Relaxed crystal structures

CaZrO3 (Cmcm), relaxed in r2SCAN+rVV10:
{"group": "Cmcm", "cell": {"a": 7.997, "b": 8.058, "c": 8.067}, "sites": [["Ca", "4c", 0, -0.0093, 0.25], ["Ca", "4c", 0, 0.5189, 0.25], ["Zr", "8d", 0.25, 0.25, 0], ["O", "8e", 0.1832, 0, 0], ["O", "8f", 0, 0.3116, 0.0534], ["O", "8g", 0.1876, 0.7419, 0.25]]}

AgNbO3 (Cmcm), relaxed in r2SCAN+rVV10:
{"group": "Cmcm", "cell": {"a": 7.773, "b": 7.847, "c": 7.863}, "sites": [["Ag", "4c", 0, 0.0051, 0.25], ["Ag", "4c", 0, 0.5068, 0.25], ["Nb", "8d", 0.25, 0.25, 0], ["O", "8e", 0.2069, 0, 0], ["O", "8f", 0, 0.2906, 0.0363], ["O", "8g", 0.2132, 0.7431, 0.25]]}

BaZrO3 (I4/mcm), relaxed in r2SCAN+rVV10:
{"group": "I4/mcm", "cell": {"a": 5.927, "c": 8.392}, "sites": [["Ba", "4b", 0, 0.5, 0.25], ["Zr", "4c", 0, 0, 0], ["O", "4a", 0, 0, 0.25], ["O", "8h", 0.2384, 0.7384, 0]]}

SrHfO3 (Cmcm), relaxed in r2SCAN+rVV10:
{"group": "Cmcm", "cell": {"a": 8.103, "b": 8.208, "c": 8.157}, "sites": [["Sr", "4c", 0, 0.0067, 0.25], ["Sr", "4c", 0, 0.51, 0.25], ["Hf", "8d", 0.25, 0.25, 0], ["O", "8e", 0.2142, 0, 0], ["O", "8f", 0, 0.2832, 0.0446], ["O", "8g", 0.2041, 0.7461, 0.25]]}

NaTaO3 (Cmcm), relaxed in r2SCAN+rVV10:
{"group": "Cmcm", "cell": {"a": 7.691, "b": 7.783, "c": 7.793}, "sites": [["Na", "4c", 0, 0.004, 0.25], ["Na", "4c", 0, 0.5121, 0.25], ["Ta", "8d", 0.25, 0.25, 0], ["O", "8e", 0.2046, 0, 0], ["O", "8f", 0, 0.2932, 0.0415], ["O", "8g", 0.2075, 0.7431, 0.25]]}
